Relaxed point defects in HgCd3Te4 (I-42m)

Each is one defect in a periodic cell, named by the atoms that it adds and removes. Nearby atoms may have rearranged, and its site needn't be the most stable one. Unless it was free, the lattice is the bulk crystal's, which may come from another functional.

One interstitial H atom (Cd18HHg6Te24, charge +1), loosely relaxed in r2SCAN+rVV10:
49
Lattice="3.2591 -9.7774 -6.5208 3.2591 9.7774 -6.5208 9.7774 -3.2591 6.5208" pbc="T T T"
Cd 6.547 -3.292 -9.788
Te 8.389 1.885 -8.372
Te 8.137 -4.924 -8.162
Te 4.86 -1.648 -8.22
Te 11.407 -1.631 -8.138
Te 4.894 4.901 -8.147
H 7.328 0.924 -7.477
Hg 9.798 -3.33 -6.573
Cd 6.509 -6.534 -6.521
Cd 6.124 -0.402 -6.11
Te 8.167 -8.134 -4.91
Te 11.419 -4.888 -4.879
Te 4.914 -4.841 -4.93
Te 8.212 -1.677 -4.858
Te 14.656 -1.635 -4.904
Te 11.436 1.602 -4.859
Te 4.839 1.682 -4.856
Te 8.111 4.92 -4.862
Te 4.867 8.135 -4.907
Cd 6.598 -9.873 -3.367
Cd 3.179 -6.409 -3.384
Cd 9.79 -6.523 -3.268
Cd 13.006 -3.214 -3.271
Cd 6.523 -3.269 -3.23
Cd 3.226 0.006 -3.233
Cd 9.761 0.035 -3.227
Cd 6.548 3.24 -3.232
Cd 9.779 6.522 -3.243
Te 11.395 -8.168 -1.65
Te 8.185 -4.874 -1.634
Te 4.884 -1.627 -1.643
Te 11.376 -1.633 -1.634
Te 1.616 1.645 -1.629
Te 8.158 1.643 -1.599
Te 11.392 4.878 -1.632
Hg 12.985 0.021 -0.052
Cd 9.782 -9.78 -0.012
Hg 12.986 -6.52 -0.032
Cd 3.259 -3.24 -0.017
Cd 9.78 -3.248 0.03
Hg 6.528 -0.024 -0.009
Cd 9.791 3.267 0.023
Hg 6.651 -6.38 0.178
Te 11.407 -4.884 1.64
Te 8.141 -1.636 1.645
Te 11.408 1.632 1.641
Cd 9.777 -0.004 3.244
Cd 9.782 -6.506 3.275
Hg 9.769 -3.26 6.49

One interstitial H atom (Cd18HHg6Te24, atomic moments summing to 0.6 μB), loosely relaxed in r2SCAN+rVV10:
49
Lattice="3.2591 -9.7774 -6.5208 3.2591 9.7774 -6.5208 9.7774 -3.2591 6.5208" pbc="T T T"
Cd 6.498 -3.276 -9.768
Te 8.561 2.05 -8.549
Te 8.125 -4.911 -8.163
Te 4.84 -1.65 -8.185
Te 11.391 -1.645 -8.144
Te 4.892 4.903 -8.139
H 7.41 0.923 -7.297
Cd 6.5 -6.518 -6.511
Hg 9.763 -3.307 -6.536
Hg 16.28 -3.254 -6.514
Cd 13.017 -0.008 -6.529
Cd 6.338 -0.178 -6.325
Te 8.182 -8.143 -4.949
Te 11.41 -4.902 -4.891
Te 4.884 -4.838 -4.938
Te 14.628 -1.636 -4.886
Te 11.41 1.582 -4.85
Te 8.105 4.886 -4.86
Te 4.864 8.126 -4.887
Te 8.153 -1.715 -4.836
Te 4.8 1.627 -4.823
Cd 6.594 -9.844 -3.36
Cd 3.188 -6.431 -3.361
Cd 9.764 -6.522 -3.275
Cd 13.001 -3.254 -3.255
Cd 9.742 -0.034 -3.25
Cd 6.491 3.219 -3.251
Cd 9.762 6.508 -3.251
Cd 6.513 -3.313 -3.213
Cd 3.202 -0.016 -3.203
Cd 13.022 3.252 -3.248
Te 11.362 -8.179 -1.657
Te 8.228 -4.853 -1.606
Te 4.884 -1.644 -1.633
Te 11.402 -1.621 -1.623
Te 8.169 1.642 -1.647
Te 1.595 1.651 -1.612
Te 11.393 4.883 -1.629
Hg 12.982 -6.53 -0.042
Cd 3.264 -3.248 0.003
Cd 9.816 -3.232 0.038
Hg 6.548 -0.005 -0.03
Hg 13.029 0.008 -0.007
Cd 9.779 3.26 0.004
Hg 6.646 -6.406 0.134
Te 8.136 -1.646 1.638
Te 11.392 1.631 1.632
Te 11.396 -4.905 1.651
Cd 9.761 -0.003 3.243

One interstitial H atom (Cd48HHg16Te64, charge -1), relaxed in r2SCAN+rVV10:
129
Lattice="13.0366 13.0366 0 -13.0366 13.0366 0 0 13.0366 13.0415" pbc="T T T"
Cd 3.228 3.246 0.013
Hg -0.047 6.576 0.038
Hg 6.668 6.703 0.006
Cd 3.222 9.796 0.003
Hg -6.501 13.05 0.036
Hg -0.009 13.083 0.037
Cd -3.264 16.283 0.011
Cd 3.232 22.833 0.001
Te 1.488 4.804 1.601
Te 4.932 8.244 1.607
Te 1.612 11.407 1.649
Te 8.143 11.385 1.621
Te -8.263 14.54 1.619
Te 11.378 14.629 1.629
Te 4.871 14.668 1.63
Te 1.615 17.921 1.624
Te 8.134 17.914 1.619
Te -4.804 17.999 1.606
Te -1.671 21.19 1.635
Te 4.859 21.183 1.63
Te 1.577 24.436 1.62
Te -1.681 8.175 1.66
Te -4.882 11.39 1.651
Te -1.661 14.668 1.673
H -8.212 17.881 1.809
Cd -7.017 16.762 2.822
Cd -9.339 19.07 2.866
Cd 0.065 9.698 3.303
Cd 3.274 13.018 3.268
Cd -3.319 13.063 3.338
Cd -0.013 16.316 3.274
Cd 6.519 16.282 3.262
Cd -3.208 19.542 3.336
Cd 3.243 19.541 3.265
Cd 9.755 19.526 3.267
Cd -0.022 22.799 3.25
Cd 6.505 22.795 3.257
Cd -6.521 22.857 3.309
Cd -3.273 26.033 3.257
Cd 3.196 25.989 3.323
Cd -0.062 29.275 3.305
Te 1.816 7.939 4.609
Te -5.082 14.819 4.623
Te -1.588 11.409 4.848
Te 4.887 11.426 4.937
Te 1.63 14.659 4.88
Te 8.156 14.652 4.885
Te 4.9 17.927 4.887
Te 11.399 17.926 4.905
Te -4.909 21.164 4.903
Te 1.62 21.183 4.887
Te 8.157 21.188 4.898
Te -1.618 24.442 4.896
Te 4.9 24.423 4.912
Te 1.641 27.71 4.921
Te -1.61 17.906 4.961
Te -8.117 17.918 5.169
Hg 3.1 9.686 6.346
Cd 0.115 6.588 6.371
Cd -6.458 13.154 6.389
Hg -3.41 16.166 6.372
Hg -3.227 9.832 6.523
Cd -0.005 13.042 6.523
Hg 3.242 16.312 6.508
Hg 9.752 16.324 6.547
Cd 6.522 19.578 6.517
Hg -3.286 22.825 6.494
Hg 3.255 22.816 6.547
Cd 0.004 26.091 6.522
Cd 0.015 19.576 6.559
Cd -6.507 26.1 6.551
Cd -6.48 19.614 6.675
Hg 3.222 29.327 6.68
Te 1.625 11.366 8.099
Te -1.683 14.665 8.091
Te 11.472 21.169 8.065
Te -8.203 21.259 8.149
Te 8.13 24.506 8.081
Te 4.888 14.683 8.16
Te -4.833 17.892 8.165
Te 1.641 17.934 8.179
Te 8.106 17.922 8.176
Te -1.642 21.192 8.158
Te 4.867 21.151 8.17
Te -4.897 24.446 8.172
Te 1.605 24.438 8.166
Te 4.901 27.625 8.174
Te -1.646 27.691 8.157
Te 1.545 30.994 8.185
Cd -6.526 16.294 9.742
Cd -0.051 16.288 9.719
Cd -9.76 19.55 9.748
Cd 6.507 22.863 9.699
Cd -9.764 26.019 9.721
Cd -3.183 32.573 9.696
Cd -0.01 9.769 9.761
Cd -3.249 13.019 9.765
Cd 6.468 16.32 9.838
Cd -3.226 19.526 9.794
Cd -6.553 22.832 9.791
Cd -0.005 22.798 9.797
Cd 3.261 26.025 9.807
Cd -3.26 26.065 9.798
Cd -0.037 29.317 9.804
Cd 3.304 19.494 9.854
Te 1.652 14.677 11.295
Te 8.229 21.246 11.259
Te -1.616 17.904 11.419
Te -4.879 21.191 11.377
Te 1.631 21.167 11.416
Te -1.614 24.448 11.425
Te 4.901 24.415 11.42
Te -8.156 24.451 11.423
Te 11.43 24.451 11.395
Te -4.893 27.703 11.411
Te 1.635 27.693 11.398
Te 8.158 27.701 11.384
Te -1.643 30.957 11.418
Te 4.888 30.95 11.393
Te 1.637 34.222 11.389
Te 4.942 17.952 11.521
Hg 0.044 13.125 12.979
Hg -6.523 19.588 13.018
Cd -3.273 22.833 13.026
Cd 9.774 22.826 13.001
Hg 6.527 26.101 13.036
Cd 3.25 29.341 13.03
Cd 9.776 29.323 13.038
Hg -0.013 32.636 13.036
